Relaxed crystal structures

CsCl (Fm-3m), relaxed in r2SCAN:
{"group": "Fm-3m", "cell": {"a": 7.006}, "sites": [["Cs", "4a", 0, 0, 0], ["Cl", "4b", 0.5, 0.5, 0.5]]}

CsCl (Pm-3m), relaxed in r2SCAN:
{"group": "Pm-3m", "cell": {"a": 4.14}, "sites": [["Cs", "1a", 0, 0, 0], ["Cl", "1b", 0.5, 0.5, 0.5]]}

CsICl2 (R-3m), relaxed in r2SCAN:
{"group": "R-3m", "cell": {"a": 6.35, "c": 12.462}, "sites": [["Cs", "3b", 0, 0, 0.5], ["I", "3a", 0, 0, 0], ["Cl", "6c", 0, 0, 0.2054]]}

CsICl2 (Pa-3), relaxed in r2SCAN:
{"group": "Pa-3", "cell": {"a": 8.65}, "sites": [["Cs", "4b", 0.5, 0.5, 0.5], ["I", "4a", 0, 0, 0], ["Cl", "8c", 0.1717, 0.1717, 0.1717]]}

CsAgCl2 (P4/nmm), relaxed in r2SCAN:
{"group": "P4/nmm", "origin": 2, "cell": {"a": 5.067, "c": 9.861}, "sites": [["Cs", "2c", 0.25, 0.25, 0.7052], ["Ag", "2c", 0.25, 0.25, 0.0989], ["Cl", "2a", 0.75, 0.25, 0], ["Cl", "2c", 0.25, 0.25, 0.3545]]}

CsAgCl2 (Pa-3), relaxed in r2SCAN:
{"group": "Pa-3", "cell": {"a": 8.479}, "sites": [["Cs", "4b", 0.5, 0.5, 0.5], ["Ag", "4a", 0, 0, 0], ["Cl", "8c", 0.1595, 0.1595, 0.1595]]}

CsBrCl2 (Pa-3), relaxed in r2SCAN:
{"group": "Pa-3", "cell": {"a": 8.545}, "sites": [["Cs", "4b", 0.5, 0.5, 0.5], ["Br", "4a", 0, 0, 0], ["Cl", "8c", 0.1635, 0.1635, 0.1635]]}

Cs3LaCl6 (Fm-3m), relaxed in r2SCAN:
{"group": "Fm-3m", "cell": {"a": 12.056}, "sites": [["La", "4a", 0, 0, 0], ["Cs", "4b", 0.5, 0.5, 0.5], ["Cs", "8c", 0.25, 0.25, 0.25], ["Cl", "24e", 0.2299, 0, 0]]}

CsAuCl2 (Pa-3), relaxed in r2SCAN:
{"group": "Pa-3", "cell": {"a": 8.526}, "sites": [["Cs", "4b", 0.5, 0.5, 0.5], ["Au", "4a", 0, 0, 0], ["Cl", "8c", 0.1542, 0.1542, 0.1542]]}
